Relaxed structures from a DFT study of CH3C(C)CH3 adsorbed on Ru(0001)

They can include metastable forms and reference structures, such as a clean host or a free molecule. Learned potentials proposed many of the starting structures, and made any amorphous part.

A slab (C4H6Ru64), relaxed in rev-vdW-DF2 with the first 32 atoms held:
74
Lattice="10.8425 0 0 -5.4212 9.3898 0 0 0 22.5" pbc="T T F"
Ru 0 1.565 6
Ru 2.711 1.565 6
Ru 5.421 1.565 6
Ru 8.132 1.565 6
Ru -1.355 3.912 6
Ru 1.355 3.912 6
Ru 4.066 3.912 6
Ru 6.777 3.912 6
Ru -2.711 6.26 6
Ru 0 6.26 6
Ru 2.711 6.26 6
Ru 5.421 6.26 6
Ru -4.066 8.607 6
Ru -1.355 8.607 6
Ru 1.355 8.607 6
Ru 4.066 8.607 6
Ru 1.355 0.783 8.138
Ru 4.066 0.783 8.138
Ru 6.777 0.783 8.138
Ru 9.487 0.783 8.138
Ru 0 3.13 8.138
Ru 2.711 3.13 8.138
Ru 5.421 3.13 8.138
Ru 8.132 3.13 8.138
Ru -1.355 5.477 8.138
Ru 1.355 5.477 8.138
Ru 4.066 5.477 8.138
Ru 6.777 5.477 8.138
Ru -2.711 7.825 8.138
Ru 0 7.825 8.138
Ru 2.711 7.825 8.138
Ru 5.421 7.825 8.138
Ru 5.428 6.251 10.241
Ru 5.428 1.549 10.27
Ru 0.006 1.563 10.268
Ru 2.716 1.56 10.27
Ru 8.14 1.559 10.27
Ru -1.352 3.911 10.269
Ru 1.363 3.911 10.268
Ru 4.074 3.914 10.271
Ru 6.776 3.912 10.275
Ru 2.727 6.249 10.271
Ru -2.714 6.255 10.273
Ru 0.008 6.257 10.269
Ru -4.064 8.609 10.271
Ru -1.341 8.604 10.272
Ru 1.352 8.606 10.273
Ru 4.077 8.608 10.271
Ru 1.361 0.797 12.331
Ru 4.063 0.781 12.33
Ru 6.787 0.784 12.331
Ru 9.487 0.796 12.332
Ru 0.002 3.133 12.33
Ru 2.719 3.136 12.338
Ru 5.421 3.081 12.328
Ru 8.125 3.136 12.337
Ru -1.377 5.476 12.333
Ru 1.381 5.476 12.334
Ru -2.674 7.848 12.329
Ru 0 7.81 12.334
Ru 2.683 7.846 12.328
Ru 4.003 5.436 12.41
Ru 6.842 5.442 12.408
Ru 5.423 7.882 12.377
C 5.421 6.212 13.618
C 5.405 7.237 14.596
H -3.268 7.338 14.815
H 3.227 7.323 14.757
C 4.131 7.582 15.337
C -4.187 7.592 15.371
H -4.168 8.665 15.617
H 4.097 8.653 15.587
H 4.082 7.012 16.285
H 6.679 7.027 16.322

A slab (C4H6Ru64), relaxed in rev-vdW-DF2 with the first 32 atoms held:
74
Lattice="10.8425 0 0 -5.4212 9.3898 0 0 0 22.5" pbc="T T F"
Ru 0 1.565 6
Ru 2.711 1.565 6
Ru 5.421 1.565 6
Ru 8.132 1.565 6
Ru -1.355 3.912 6
Ru 1.355 3.912 6
Ru 4.066 3.912 6
Ru 6.777 3.912 6
Ru -2.711 6.26 6
Ru 0 6.26 6
Ru 2.711 6.26 6
Ru 5.421 6.26 6
Ru -4.066 8.607 6
Ru -1.355 8.607 6
Ru 1.355 8.607 6
Ru 4.066 8.607 6
Ru 1.355 0.783 8.138
Ru 4.066 0.783 8.138
Ru 6.777 0.783 8.138
Ru 9.487 0.783 8.138
Ru 0 3.13 8.138
Ru 2.711 3.13 8.138
Ru 5.421 3.13 8.138
Ru 8.132 3.13 8.138
Ru -1.355 5.477 8.138
Ru 1.355 5.477 8.138
Ru 4.066 5.477 8.138
Ru 6.777 5.477 8.138
Ru -2.711 7.825 8.138
Ru 0 7.825 8.138
Ru 2.711 7.825 8.138
Ru 5.421 7.825 8.138
Ru 2.722 1.55 10.23
Ru 0 6.269 10.23
Ru 0.014 1.56 10.269
Ru 5.424 1.563 10.276
Ru 8.142 1.562 10.265
Ru -1.347 3.915 10.269
Ru 1.364 3.908 10.275
Ru 4.067 3.906 10.267
Ru 6.783 3.912 10.27
Ru -2.702 6.252 10.275
Ru 2.712 6.255 10.269
Ru 5.441 6.264 10.258
Ru -4.063 8.607 10.272
Ru -1.343 8.604 10.273
Ru 1.361 8.599 10.276
Ru 4.075 8.601 10.269
Ru 1.368 0.797 12.33
Ru 4.069 0.788 12.328
Ru 6.784 0.786 12.33
Ru 9.49 0.782 12.329
Ru -0.025 3.109 12.332
Ru 5.456 3.107 12.338
Ru 8.136 3.131 12.331
Ru -1.336 5.477 12.33
Ru 6.8 5.481 12.328
Ru -2.707 7.826 12.33
Ru 0.008 7.821 12.329
Ru 5.438 7.838 12.328
Ru 2.713 7.864 12.341
Ru 2.705 3.145 12.413
Ru 1.365 5.455 12.408
Ru 4.097 5.494 12.387
C 2.684 4.676 13.74
C 3.573 5.185 14.695
H 4.74 3.352 14.861
H 2.562 7.107 14.877
C 4.547 4.284 15.418
C 3.28 6.476 15.427
H 5.504 4.798 15.598
H 4.204 7.05 15.599
H 4.13 4.002 16.403
H 2.838 6.25 16.415
